Relaxed surfaces of Al2GeTe (I-42d)

Miller indices refer to the conventional cell with roughly a = 6.0 Å, c = 12.1 Å. A slab's termination, or an adsorbate's site, needn't be the most stable one. Unless it was free, the lattice is the bulk crystal's, which may come from another functional.

A (110) slab with CO added as an adsorbate (Al12CGe6OTe6), relaxed in r2SCAN with the first 12 atoms held:
26
Lattice="7.3254 0 0 -2.4396 6.9072 0 0 0 25.2019" pbc="T T F"
Ge 2.632 3.451 5.651
Te 4.85 6.878 5.976
Al 0.571 2.511 6.515
Al 2.459 5.694 6.663
Al 3.449 2.518 7.81
Ge 3.545 0.086 8.211
Te 6.023 3.496 8.179
Al -1.228 6.243 8.311
Te 2.374 3.513 10.233
Al 2.442 6.274 10.161
Ge 7.243 0.034 10.278
Al -0.165 2.478 10.501
Al -1.384 5.931 12.195
Ge 6.021 3.488 12.423
Te 3.59 0.061 12.474
Al 3.658 2.824 12.552
Al -0.003 2.796 14.386
Te 7.238 0.043 14.496
Ge 2.33 3.545 14.513
Al 2.217 5.984 14.89
Al 3.669 2.226 16.062
Al -0.795 6.008 16.325
Te 6.076 3.392 16.728
Ge 1.395 6.889 17.049
C -1.872 6.587 18
O 0.225 0.035 19.016
